Relaxed crystal structures

Sb3AsS6 (P-1), relaxed in r2SCAN+rVV10:
{"group": "P-1", "cell": {"a": 12.235, "b": 9.775, "c": 4.264, "alpha": 89.91, "beta": 89.67, "gamma": 90.29}, "sites": [["Sb", "2i", 0.2629, 0.1742, 0.8614], ["As", "2i", 0.481, 0.3181, 0.3422], ["S", "2i", 0.4026, 0.1155, 0.4638], ["S", "2i", 0.3519, 0.3949, -0.0028], ["S", "2i", 0.1217, 0.2933, 0.5347], ["Sb", "2i", 0.7525, 0.3311, 0.3874], ["Sb", "2i", 0.9822, 0.1803, 0.883], ["S", "2i", 0.8929, 0.3969, 0.9932], ["S", "2i", 0.8383, 0.1061, 0.5038], ["S", "2i", 0.6137, 0.2138, 0.0436]]}

SbAsS3 (Pnn2), relaxed in r2SCAN+rVV10:
{"group": "Pnn2", "cell": {"a": 11.974, "b": 9.781, "c": 4.257}, "sites": [["Sb", "4c", 0.2489, 0.1675, 0.8794], ["As", "4c", 0.4711, 0.3152, 0.3548], ["S", "4c", 0.3942, 0.112, 0.4836], ["S", "4c", 0.3396, 0.3907, 0.0048], ["S", "4c", 0.106, 0.2847, 0.5438]]}
